Relaxed structures from a DFT study of (1,5-cyclooctadiene)(ethylcyclopentadienyl)iridium adsorbed on bare Ir(111)

They can include metastable forms and reference structures, such as a clean host or a free molecule. Learned potentials proposed many of the starting structures, and made any amorphous part.

A slab (C15H21Ir101), relaxed in r2SCAN+rVV10 with the first 50 atoms held:
137
Lattice="13.5546 0 0 -6.7773 11.7386 0 0 0 31" pbc="T T F"
Ir 0 1.565 5
Ir 2.711 1.565 5
Ir 5.422 1.565 5
Ir 8.133 1.565 5
Ir 10.844 1.565 5
Ir -1.355 3.913 5
Ir 1.355 3.913 5
Ir 4.066 3.913 5
Ir 6.777 3.913 5
Ir 9.488 3.913 5
Ir -2.711 6.261 5
Ir 0 6.261 5
Ir 2.711 6.261 5
Ir 5.422 6.261 5
Ir 8.133 6.261 5
Ir -4.066 8.608 5
Ir -1.355 8.608 5
Ir 1.355 8.608 5
Ir 4.066 8.608 5
Ir 6.777 8.608 5
Ir -5.422 10.956 5
Ir -2.711 10.956 5
Ir 0 10.956 5
Ir 2.711 10.956 5
Ir 5.422 10.956 5
Ir 1.355 0.783 7.213
Ir 4.066 0.783 7.213
Ir 6.777 0.783 7.213
Ir 9.488 0.783 7.213
Ir 12.199 0.783 7.213
Ir 0 3.13 7.213
Ir 2.711 3.13 7.213
Ir 5.422 3.13 7.213
Ir 8.133 3.13 7.213
Ir 10.844 3.13 7.213
Ir -1.355 5.478 7.213
Ir 1.355 5.478 7.213
Ir 4.066 5.478 7.213
Ir 6.777 5.478 7.213
Ir 9.488 5.478 7.213
Ir -2.711 7.826 7.213
Ir 0 7.826 7.213
Ir 2.711 7.826 7.213
Ir 5.422 7.826 7.213
Ir 8.133 7.826 7.213
Ir -4.066 10.174 7.213
Ir -1.355 10.174 7.213
Ir 1.355 10.174 7.213
Ir 4.066 10.174 7.213
Ir 6.777 10.174 7.213
Ir 0 0.002 9.391
Ir 2.71 0.001 9.392
Ir 5.42 0.001 9.392
Ir 8.133 0.001 9.396
Ir 10.843 0.003 9.397
Ir 1.355 2.349 9.392
Ir 9.492 2.346 9.404
Ir 12.194 2.346 9.405
Ir 4.064 2.35 9.389
Ir 6.775 2.35 9.387
Ir -2.711 4.695 9.393
Ir -0.001 4.696 9.392
Ir 2.71 4.697 9.393
Ir 5.419 4.697 9.391
Ir 8.132 4.696 9.392
Ir -4.067 7.044 9.394
Ir -1.356 7.043 9.393
Ir 1.354 7.044 9.392
Ir 4.065 7.042 9.391
Ir 6.777 7.043 9.391
Ir -5.422 9.391 9.392
Ir -2.712 9.391 9.395
Ir -0.001 9.391 9.393
Ir 2.71 9.397 9.402
Ir 5.421 9.39 9.39
Ir 0.013 1.566 11.566
Ir 2.715 1.565 11.568
Ir 5.421 1.566 11.565
Ir 8.12 1.572 11.558
Ir 10.85 1.564 11.606
Ir -1.349 3.926 11.568
Ir 1.359 3.913 11.569
Ir 4.069 3.912 11.568
Ir 6.778 3.913 11.567
Ir 9.486 3.924 11.568
Ir -2.709 6.261 11.57
Ir 0.003 6.26 11.569
Ir 2.713 6.26 11.568
Ir 5.423 6.26 11.568
Ir 8.134 6.259 11.569
Ir -4.065 8.608 11.569
Ir -1.354 8.607 11.569
Ir 1.354 8.601 11.571
Ir 4.07 8.602 11.568
Ir 6.781 8.604 11.567
Ir 2.708 10.948 11.581
Ir 5.441 10.942 11.554
Ir -5.416 10.955 11.567
Ir -2.71 10.955 11.568
Ir -0.007 10.953 11.567
H 10.594 1.812 13.572
H 2.54 11.407 13.689
H 7.045 1.422 14.114
H -0.632 1.766 14.087
C 10.921 1.017 14.317
H 4.62 9.809 14.34
C 3.354 11.561 14.44
H -0.786 11.078 14.475
H 8.313 3.736 14.567
H 12.846 0.118 14.651
C 12.371 1.097 14.762
H 0.717 10.31 14.99
C 3.893 10.274 15.023
C 7.426 1.744 15.075
H 3.058 9.573 15.097
C 8.078 2.994 15.319
C -0.288 10.587 15.316
H -0.843 9.672 15.526
Ir 9.468 1.23 15.844
C 12.466 1.629 16.196
H -0.993 2.717 16.162
C 7.295 1.029 16.313
H 5.582 10.652 16.34
C 4.5 10.517 16.41
C -0.236 11.496 16.539
H -0.185 1.251 16.693
C 8.402 3.055 16.693
H 5.518 0.014 16.842
C 11.232 1.302 17.01
H 4.346 9.635 17.035
C 3.878 11.73 17.092
H 8.929 3.857 17.186
C 7.946 1.837 17.306
H 0.21 10.967 17.387
H 11.093 1.948 17.876
H 3.335 11.505 18.007
H 8.03 1.59 18.355

A slab (C15H21Ir101), relaxed in r2SCAN+rVV10 with the first 50 atoms held:
137
Lattice="13.5546 0 0 -6.7773 11.7386 0 0 0 31" pbc="T T F"
Ir 0 1.565 5
Ir 2.711 1.565 5
Ir 5.422 1.565 5
Ir 8.133 1.565 5
Ir 10.844 1.565 5
Ir -1.355 3.913 5
Ir 1.355 3.913 5
Ir 4.066 3.913 5
Ir 6.777 3.913 5
Ir 9.488 3.913 5
Ir -2.711 6.261 5
Ir 0 6.261 5
Ir 2.711 6.261 5
Ir 5.422 6.261 5
Ir 8.133 6.261 5
Ir -4.066 8.608 5
Ir -1.355 8.608 5
Ir 1.355 8.608 5
Ir 4.066 8.608 5
Ir 6.777 8.608 5
Ir -5.422 10.956 5
Ir -2.711 10.956 5
Ir 0 10.956 5
Ir 2.711 10.956 5
Ir 5.422 10.956 5
Ir 1.355 0.783 7.213
Ir 4.066 0.783 7.213
Ir 6.777 0.783 7.213
Ir 9.488 0.783 7.213
Ir 12.199 0.783 7.213
Ir 0 3.13 7.213
Ir 2.711 3.13 7.213
Ir 5.422 3.13 7.213
Ir 8.133 3.13 7.213
Ir 10.844 3.13 7.213
Ir -1.355 5.478 7.213
Ir 1.355 5.478 7.213
Ir 4.066 5.478 7.213
Ir 6.777 5.478 7.213
Ir 9.488 5.478 7.213
Ir -2.711 7.826 7.213
Ir 0 7.826 7.213
Ir 2.711 7.826 7.213
Ir 5.422 7.826 7.213
Ir 8.133 7.826 7.213
Ir -4.066 10.174 7.213
Ir -1.355 10.174 7.213
Ir 1.355 10.174 7.213
Ir 4.066 10.174 7.213
Ir 6.777 10.174 7.213
Ir 2.709 0 9.387
Ir 5.422 0 9.389
Ir 8.134 0 9.39
Ir 10.843 -0.001 9.391
Ir -1.355 2.349 9.391
Ir 4.065 2.348 9.394
Ir 6.776 2.348 9.395
Ir 9.488 2.347 9.392
Ir 1.354 2.353 9.4
Ir -2.709 4.697 9.39
Ir -0.003 4.707 9.41
Ir 2.707 4.7 9.394
Ir 5.421 4.696 9.391
Ir 8.132 4.696 9.393
Ir -4.063 7.042 9.399
Ir -1.347 7.039 9.405
Ir 1.344 7.037 9.415
Ir 4.063 7.044 9.392
Ir 6.776 7.044 9.391
Ir -5.423 9.392 9.39
Ir -2.711 9.388 9.393
Ir 0.002 9.388 9.39
Ir 2.709 9.389 9.392
Ir 5.42 9.391 9.394
Ir 6.775 11.737 9.391
Ir -0.002 1.558 11.569
Ir 2.714 1.556 11.568
Ir 5.423 1.564 11.568
Ir 8.135 1.564 11.567
Ir 10.843 1.56 11.569
Ir -1.373 3.885 11.558
Ir 1.367 3.898 11.559
Ir 4.076 3.91 11.566
Ir 6.777 3.912 11.568
Ir 9.483 3.908 11.567
Ir -2.727 6.26 11.562
Ir 2.729 6.267 11.563
Ir 5.422 6.261 11.568
Ir 8.128 6.26 11.57
Ir -4.071 8.61 11.569
Ir -1.35 8.622 11.555
Ir 1.36 8.618 11.572
Ir 4.069 8.609 11.57
Ir 6.78 8.607 11.568
Ir -5.42 10.955 11.568
Ir -2.712 10.958 11.564
Ir 0.002 10.964 11.563
Ir 2.711 10.953 11.57
Ir 5.423 10.955 11.567
Ir -0.004 6.251 11.721
H 1.437 4.493 13.675
H -2.204 6.675 13.762
C -0.143 5.978 13.863
H 0.471 6.994 14.044
H -1.99 9.601 14.058
H 0.639 10.027 14.265
C 0.693 4.819 14.428
C -1.507 6.128 14.418
H -2.282 4.117 14.529
H 0.045 3.955 14.573
H -4.271 9.361 14.711
H -3.935 7.641 14.876
C -1.41 9.464 14.962
C -0.007 9.728 15.082
C -2.19 5.007 15.168
H 10.341 5.334 15.369
H 2.394 5.722 15.359
C -4.257 8.53 15.421
Ir -0.47 7.519 15.586
C 1.487 5.196 15.674
H 8.271 8.367 15.751
H 1.821 4.292 16.199
C -1.916 9.05 16.235
H -0.835 3.82 16.405
C 0.39 9.467 16.41
C -1.475 4.701 16.49
C 0.726 6.093 16.619
C -3.345 8.82 16.608
H 1.391 9.547 16.804
C -0.643 5.887 16.961
C -0.771 9.002 17.118
H -3.7 9.719 17.128
H -2.212 4.464 17.259
H -3.395 8.008 17.341
H 1.351 6.593 17.358
H -0.952 6.294 17.92
H -0.805 8.727 18.163

A slab (C15H21Ir101), relaxed in r2SCAN+rVV10 with the first 50 atoms held:
137
Lattice="13.5546 0 0 -6.7773 11.7386 0 0 0 31" pbc="T T F"
Ir 0 1.565 5
Ir 2.711 1.565 5
Ir 5.422 1.565 5
Ir 8.133 1.565 5
Ir 10.844 1.565 5
Ir -1.355 3.913 5
Ir 1.355 3.913 5
Ir 4.066 3.913 5
Ir 6.777 3.913 5
Ir 9.488 3.913 5
Ir -2.711 6.261 5
Ir 0 6.261 5
Ir 2.711 6.261 5
Ir 5.422 6.261 5
Ir 8.133 6.261 5
Ir -4.066 8.608 5
Ir -1.355 8.608 5
Ir 1.355 8.608 5
Ir 4.066 8.608 5
Ir 6.777 8.608 5
Ir -5.422 10.956 5
Ir -2.711 10.956 5
Ir 0 10.956 5
Ir 2.711 10.956 5
Ir 5.422 10.956 5
Ir 1.355 0.783 7.213
Ir 4.066 0.783 7.213
Ir 6.777 0.783 7.213
Ir 9.488 0.783 7.213
Ir 12.199 0.783 7.213
Ir 0 3.13 7.213
Ir 2.711 3.13 7.213
Ir 5.422 3.13 7.213
Ir 8.133 3.13 7.213
Ir 10.844 3.13 7.213
Ir -1.355 5.478 7.213
Ir 1.355 5.478 7.213
Ir 4.066 5.478 7.213
Ir 6.777 5.478 7.213
Ir 9.488 5.478 7.213
Ir -2.711 7.826 7.213
Ir 0 7.826 7.213
Ir 2.711 7.826 7.213
Ir 5.422 7.826 7.213
Ir 8.133 7.826 7.213
Ir -4.066 10.174 7.213
Ir -1.355 10.174 7.213
Ir 1.355 10.174 7.213
Ir 4.066 10.174 7.213
Ir 6.777 10.174 7.213
Ir -0.001 0.001 9.393
Ir 2.709 0.001 9.391
Ir 5.42 0.001 9.39
Ir 8.13 0.004 9.396
Ir -1.354 2.349 9.387
Ir 4.066 2.349 9.394
Ir 6.78 2.347 9.409
Ir 9.486 2.349 9.394
Ir 1.355 2.35 9.389
Ir -2.71 4.697 9.39
Ir 0.001 4.698 9.391
Ir 2.71 4.697 9.392
Ir 5.42 4.696 9.392
Ir 8.132 4.696 9.393
Ir -4.068 7.043 9.394
Ir -1.356 7.043 9.391
Ir 1.355 7.043 9.391
Ir 4.065 7.043 9.391
Ir 6.776 7.044 9.393
Ir -5.423 9.392 9.395
Ir -2.712 9.39 9.39
Ir 0 9.39 9.389
Ir 2.71 9.395 9.4
Ir 5.42 9.392 9.395
Ir 4.062 11.737 9.396
Ir 0.004 1.566 11.568
Ir 2.709 1.563 11.566
Ir 5.416 1.562 11.572
Ir 8.14 1.568 11.595
Ir 10.863 1.571 11.552
Ir -1.351 3.913 11.566
Ir 1.357 3.911 11.568
Ir 4.067 3.915 11.569
Ir 6.776 3.923 11.569
Ir 9.493 3.923 11.564
Ir -2.708 6.261 11.568
Ir 0.002 6.259 11.567
Ir 2.712 6.259 11.569
Ir 5.423 6.26 11.569
Ir 8.134 6.262 11.569
Ir -4.065 8.607 11.568
Ir -1.356 8.605 11.568
Ir 1.353 8.6 11.569
Ir 4.071 8.603 11.569
Ir 6.779 8.607 11.569
Ir -0.01 10.943 11.559
Ir 2.71 10.948 11.583
Ir -5.421 10.955 11.569
Ir -2.716 10.951 11.564
Ir 5.429 10.953 11.569
H 8.062 1.507 13.669
H 2.179 10.967 13.757
H 5.366 1.39 13.869
H 9.429 3.363 14.143
H -0.684 10.582 14.223
H 4.755 11.592 14.234
C 8.883 1.304 14.423
C 2.605 11.695 14.483
H 10.771 2.336 14.568
H 4.712 3.618 14.684
C 9.715 2.522 14.79
H 3.939 1.263 14.859
C 5.01 1.497 14.915
C 3.984 11.328 14.978
H 4.018 10.238 15.072
C -0.584 10.935 15.243
C 5.222 2.932 15.364
H 6.286 3.18 15.363
C 5.698 0.457 15.731
Ir 7.966 0.283 16.005
H 11.572 1.193 16.198
C 11.05 0.242 16.333
C 9.494 2.904 16.259
H 8.699 3.653 16.313
H 0.357 9.186 16.298
C -0.041 10.187 16.342
H 4.829 3.104 16.369
H 10.392 3.378 16.678
H 4.946 11.345 16.91
C 5.998 0.504 17.119
C 9.769 0.471 17.127
C 9.07 1.721 17.102
C -0.134 11.017 17.496
H 5.797 1.334 17.778
H 8.539 1.997 18.011
H 2.916 11.635 18.046
H 0.2 10.763 18.49

A slab (C15H21Ir101), relaxed in r2SCAN+rVV10 with the first 50 atoms held:
137
Lattice="13.5546 0 0 -6.7773 11.7386 0 0 0 31" pbc="T T F"
Ir 0 1.565 5
Ir 2.711 1.565 5
Ir 5.422 1.565 5
Ir 8.133 1.565 5
Ir 10.844 1.565 5
Ir -1.355 3.913 5
Ir 1.355 3.913 5
Ir 4.066 3.913 5
Ir 6.777 3.913 5
Ir 9.488 3.913 5
Ir -2.711 6.261 5
Ir 0 6.261 5
Ir 2.711 6.261 5
Ir 5.422 6.261 5
Ir 8.133 6.261 5
Ir -4.066 8.608 5
Ir -1.355 8.608 5
Ir 1.355 8.608 5
Ir 4.066 8.608 5
Ir 6.777 8.608 5
Ir -5.422 10.956 5
Ir -2.711 10.956 5
Ir 0 10.956 5
Ir 2.711 10.956 5
Ir 5.422 10.956 5
Ir 1.355 0.783 7.213
Ir 4.066 0.783 7.213
Ir 6.777 0.783 7.213
Ir 9.488 0.783 7.213
Ir 12.199 0.783 7.213
Ir 0 3.13 7.213
Ir 2.711 3.13 7.213
Ir 5.422 3.13 7.213
Ir 8.133 3.13 7.213
Ir 10.844 3.13 7.213
Ir -1.355 5.478 7.213
Ir 1.355 5.478 7.213
Ir 4.066 5.478 7.213
Ir 6.777 5.478 7.213
Ir 9.488 5.478 7.213
Ir -2.711 7.826 7.213
Ir 0 7.826 7.213
Ir 2.711 7.826 7.213
Ir 5.422 7.826 7.213
Ir 8.133 7.826 7.213
Ir -4.066 10.174 7.213
Ir -1.355 10.174 7.213
Ir 1.355 10.174 7.213
Ir 4.066 10.174 7.213
Ir 6.777 10.174 7.213
Ir -0.001 0 9.391
Ir 2.711 0 9.393
Ir 5.421 0 9.394
Ir 8.132 0.001 9.392
Ir 10.843 -0.001 9.391
Ir 1.355 2.347 9.392
Ir 4.066 2.348 9.395
Ir 6.776 2.348 9.393
Ir 9.488 2.348 9.39
Ir -1.357 2.352 9.395
Ir -2.715 4.702 9.407
Ir -0.003 4.697 9.393
Ir 2.711 4.697 9.392
Ir 5.421 4.696 9.393
Ir 8.134 4.698 9.39
Ir -4.06 7.04 9.414
Ir -1.364 7.035 9.41
Ir 1.356 7.045 9.39
Ir 4.066 7.045 9.39
Ir 6.778 7.045 9.392
Ir -2.712 9.387 9.392
Ir -0.003 9.389 9.394
Ir 2.712 9.394 9.391
Ir 5.421 9.392 9.393
Ir 8.131 9.39 9.392
Ir 0.002 1.56 11.568
Ir 2.713 1.565 11.569
Ir 5.423 1.564 11.568
Ir 8.134 1.563 11.569
Ir 10.843 1.561 11.569
Ir -1.343 3.898 11.559
Ir 1.364 3.91 11.569
Ir 4.067 3.912 11.568
Ir 6.775 3.911 11.569
Ir 9.469 3.896 11.559
Ir 0.025 6.263 11.558
Ir 2.716 6.262 11.569
Ir 5.422 6.262 11.567
Ir 8.113 6.254 11.563
Ir -4.073 8.625 11.563
Ir -1.347 8.631 11.562
Ir 1.361 8.61 11.568
Ir 4.067 8.608 11.567
Ir 6.778 8.608 11.569
Ir -5.422 10.955 11.569
Ir -2.711 10.959 11.57
Ir 0.004 10.958 11.569
Ir 2.713 10.956 11.567
Ir 5.423 10.956 11.568
Ir -2.707 6.259 11.659
C -2.658 6.204 13.925
H 9.818 6.345 14.031
H 11.046 3.973 14.29
H 1.035 4.166 14.269
H -1.88 8.303 14.308
H -0.683 2.39 14.391
C -2.043 4.946 14.376
C -1.728 7.236 14.415
C -0.712 5.184 14.805
C -0.523 6.605 14.82
C 0.328 4.163 15.118
H 0.394 7.107 15.093
C -0.21 2.754 15.309
H 0.601 2.065 15.547
H 0.907 4.492 15.986
H -0.95 2.706 16.111
Ir -2.228 6.154 16.254
H -3.74 8.307 16.675
H 10.019 3.894 16.91
H -1.421 8.533 17.224
H 8.177 5.352 17.32
C -3.338 7.573 17.372
C 10.218 4.817 17.453
C -1.954 7.705 17.687
H -1.317 4.163 17.798
C -2.023 4.964 18.002
C 8.987 5.468 18.045
H 8.249 7.492 18.212
C 9.198 6.964 18.325
H -0.238 7.228 18.824
H 8.666 4.939 18.952
C -1.322 7.192 18.957
C -1.743 5.749 19.273
H -4.04 7.129 19.357
H -0.949 5.253 19.835
H -1.553 7.86 19.798
H -2.626 5.732 19.915

A slab (Ir100), relaxed in r2SCAN+rVV10 with the first 50 atoms held:
100
Lattice="13.5546 0 0 -6.7773 11.7386 0 0 0 24" pbc="T T F"
Ir 0 1.565 5
Ir 2.711 1.565 5
Ir 5.422 1.565 5
Ir 8.133 1.565 5
Ir 10.844 1.565 5
Ir -1.355 3.913 5
Ir 1.355 3.913 5
Ir 4.066 3.913 5
Ir 6.777 3.913 5
Ir 9.488 3.913 5
Ir -2.711 6.261 5
Ir 0 6.261 5
Ir 2.711 6.261 5
Ir 5.422 6.261 5
Ir 8.133 6.261 5
Ir -4.066 8.608 5
Ir -1.355 8.608 5
Ir 1.355 8.608 5
Ir 4.066 8.608 5
Ir 6.777 8.608 5
Ir -5.422 10.956 5
Ir -2.711 10.956 5
Ir 0 10.956 5
Ir 2.711 10.956 5
Ir 5.422 10.956 5
Ir 1.355 0.783 7.213
Ir 4.066 0.783 7.213
Ir 6.777 0.783 7.213
Ir 9.488 0.783 7.213
Ir 12.199 0.783 7.213
Ir 0 3.13 7.213
Ir 2.711 3.13 7.213
Ir 5.422 3.13 7.213
Ir 8.133 3.13 7.213
Ir 10.844 3.13 7.213
Ir -1.355 5.478 7.213
Ir 1.355 5.478 7.213
Ir 4.066 5.478 7.213
Ir 6.777 5.478 7.213
Ir 9.488 5.478 7.213
Ir -2.711 7.826 7.213
Ir 0 7.826 7.213
Ir 2.711 7.826 7.213
Ir 5.422 7.826 7.213
Ir 8.133 7.826 7.213
Ir -4.066 10.174 7.213
Ir -1.355 10.174 7.213
Ir 1.355 10.174 7.213
Ir 4.066 10.174 7.213
Ir 6.777 10.174 7.213
Ir -0.001 0.001 9.394
Ir 2.71 0.001 9.394
Ir 5.421 0.001 9.394
Ir 8.132 0.001 9.394
Ir 10.842 0.001 9.395
Ir -1.357 2.348 9.394
Ir 1.354 2.349 9.394
Ir 4.065 2.349 9.394
Ir 6.776 2.348 9.396
Ir 9.487 2.348 9.394
Ir -2.712 4.696 9.394
Ir -0.001 4.696 9.394
Ir 2.71 4.696 9.394
Ir 5.421 4.696 9.394
Ir 8.132 4.696 9.394
Ir -4.067 7.044 9.394
Ir -1.357 7.044 9.394
Ir 1.354 7.044 9.394
Ir 4.065 7.044 9.394
Ir 6.776 7.044 9.394
Ir -5.423 9.392 9.394
Ir -2.712 9.392 9.394
Ir -0.001 9.392 9.394
Ir 2.71 9.392 9.395
Ir 5.421 9.392 9.394
Ir 0.002 1.564 11.569
Ir 2.713 1.564 11.569
Ir 5.424 1.564 11.569
Ir 8.135 1.564 11.57
Ir 10.846 1.565 11.569
Ir -1.354 3.911 11.569
Ir 1.357 3.912 11.569
Ir 4.069 3.912 11.569
Ir 6.779 3.913 11.569
Ir 9.49 3.912 11.569
Ir -2.709 6.259 11.569
Ir 0.002 6.26 11.569
Ir 2.713 6.26 11.569
Ir 5.424 6.259 11.569
Ir 8.135 6.259 11.569
Ir -4.064 8.607 11.569
Ir -1.353 8.607 11.569
Ir 1.357 8.607 11.569
Ir 4.069 8.607 11.569
Ir 6.779 8.607 11.569
Ir -5.42 10.955 11.569
Ir -2.709 10.955 11.569
Ir 0.001 10.955 11.569
Ir 2.712 10.955 11.57
Ir 5.424 10.955 11.569

The free adsorbate (C15H21Ir), relaxed in r2SCAN+rVV10:
37
C15H21Ir
Ir -0.105 -0.628 0.33
C -1.843 -1.81 -0.407
C -2.377 -0.525 -0.048
C -3.055 0.426 -0.982
C -2.874 1.893 -0.615
C -2.136 -0.352 1.337
C -1.459 -1.518 1.835
C -1.323 -2.452 0.761
H -1.879 -2.234 -1.4
H -2.679 0.245 -1.993
H -4.125 0.185 -1.013
H -3.309 2.115 0.361
H -3.36 2.539 -1.347
H -1.813 2.145 -0.573
H -2.381 0.523 1.918
H -1.167 -1.683 2.861
H -0.915 -3.447 0.821
C 2.977 -0.772 0.45
C 2.58 -1.296 -0.935
C 1.178 -0.868 -1.314
C 0.72 0.496 -1.253
C 1.637 1.642 -0.838
C 1.509 1.933 0.662
C 1.089 0.702 1.438
C 1.75 -0.57 1.332
H 3.657 -1.478 0.932
H 3.53 0.167 0.369
H 3.306 -0.989 -1.702
H 2.594 -2.389 -0.92
H 0.729 -1.492 -2.086
H -0.046 0.772 -1.977
H 1.383 2.536 -1.411
H 2.67 1.402 -1.103
H 0.736 2.692 0.811
H 2.437 2.357 1.07
H 0.636 0.928 2.403
H 1.728 -1.195 2.223

A slab (C15H21Ir101), relaxed in rev-vdW-DF2 with the first 50 atoms held:
137
Lattice="13.6427 0 0 -6.8213 11.8149 0 0 0 31.2015" pbc="T T F"
Ir 0 1.575 5.032
Ir 2.729 1.575 5.032
Ir 5.457 1.575 5.032
Ir 8.186 1.575 5.032
Ir 10.914 1.575 5.032
Ir -1.364 3.938 5.032
Ir 1.364 3.938 5.032
Ir 4.092 3.938 5.032
Ir 6.821 3.938 5.032
Ir 9.55 3.938 5.032
Ir -2.729 6.302 5.032
Ir 0 6.302 5.032
Ir 2.729 6.302 5.032
Ir 5.457 6.302 5.032
Ir 8.186 6.302 5.032
Ir -4.092 8.664 5.032
Ir -1.364 8.664 5.032
Ir 1.364 8.664 5.032
Ir 4.092 8.664 5.032
Ir 6.821 8.664 5.032
Ir -5.457 11.027 5.032
Ir -2.729 11.027 5.032
Ir 0 11.027 5.032
Ir 2.729 11.027 5.032
Ir 5.457 11.027 5.032
Ir 1.364 0.788 7.26
Ir 4.092 0.788 7.26
Ir 6.821 0.788 7.26
Ir 9.55 0.788 7.26
Ir 12.278 0.788 7.26
Ir 0 3.15 7.26
Ir 2.729 3.15 7.26
Ir 5.457 3.15 7.26
Ir 8.186 3.15 7.26
Ir 10.914 3.15 7.26
Ir -1.364 5.514 7.26
Ir 1.364 5.514 7.26
Ir 4.092 5.514 7.26
Ir 6.821 5.514 7.26
Ir 9.55 5.514 7.26
Ir -2.729 7.877 7.26
Ir 0 7.877 7.26
Ir 2.729 7.877 7.26
Ir 5.457 7.877 7.26
Ir 8.186 7.877 7.26
Ir -4.092 10.24 7.26
Ir -1.364 10.24 7.26
Ir 1.364 10.24 7.26
Ir 4.092 10.24 7.26
Ir 6.821 10.24 7.26
Ir -1.363 2.365 9.448
Ir 0 0.001 9.453
Ir 2.727 0.001 9.452
Ir 5.456 0.001 9.451
Ir 8.185 0.004 9.457
Ir 10.911 -0.001 9.454
Ir 1.364 2.365 9.45
Ir 4.092 2.364 9.454
Ir 6.824 2.363 9.466
Ir 9.548 2.364 9.455
Ir -2.728 4.728 9.451
Ir 0.001 4.728 9.451
Ir 2.727 4.727 9.453
Ir 5.455 4.726 9.452
Ir 8.185 4.727 9.454
Ir -4.094 7.09 9.454
Ir -1.365 7.089 9.452
Ir 1.363 7.089 9.452
Ir 4.091 7.089 9.452
Ir 6.82 7.09 9.453
Ir -5.458 9.453 9.454
Ir -2.73 9.452 9.451
Ir -0.001 9.452 9.451
Ir 2.728 9.454 9.457
Ir 5.456 9.453 9.455
Ir 0.003 1.576 11.643
Ir 2.727 1.574 11.642
Ir 5.451 1.572 11.646
Ir 10.931 1.578 11.629
Ir -1.361 3.938 11.642
Ir 1.366 3.938 11.643
Ir 4.093 3.94 11.644
Ir 6.819 3.947 11.645
Ir 9.553 3.947 11.64
Ir -2.726 6.302 11.643
Ir 0.001 6.3 11.643
Ir 2.729 6.301 11.644
Ir 5.458 6.301 11.644
Ir 8.186 6.303 11.644
Ir -4.092 8.663 11.644
Ir -1.364 8.662 11.643
Ir 1.363 8.659 11.644
Ir 4.096 8.661 11.645
Ir 6.823 8.664 11.644
Ir -5.457 11.027 11.644
Ir -2.733 11.023 11.64
Ir -0.008 11.017 11.637
Ir 5.462 11.026 11.644
Ir 8.191 1.577 11.667
Ir 2.729 11.02 11.651
H 8.12 1.543 13.796
H 2.254 11.117 13.966
H 5.345 1.402 14.051
H 9.427 3.46 14.215
H -0.602 10.704 14.39
H 4.805 11.804 14.459
C 8.934 1.391 14.576
C 9.467 0.057 14.688
H 10.797 2.487 14.722
C 9.723 2.65 14.911
H 4.607 3.61 14.888
H 3.934 1.212 15.074
C 5.004 1.491 15.109
C 4.029 11.557 15.214
H 4.086 10.466 15.363
C -0.522 11.053 15.421
C 5.158 2.938 15.563
H 6.218 3.237 15.553
C 5.745 0.477 15.919
Ir 8.021 0.396 16.194
H 11.617 1.428 16.373
C 9.453 3.09 16.358
H 8.615 3.807 16.365
C 11.112 0.465 16.546
H 0.49 9.324 16.469
C 0.046 10.315 16.52
H 4.766 3.092 16.58
H 10.325 3.631 16.774
C 9.07 1.922 17.248
H 4.98 11.683 17.16
C 6.04 0.521 17.315
C 9.817 0.696 17.325
C -0.088 11.131 17.686
H 5.797 1.339 17.988
H 8.522 2.217 18.151
H 9.754 0.155 18.275
H 0.252 10.88 18.688
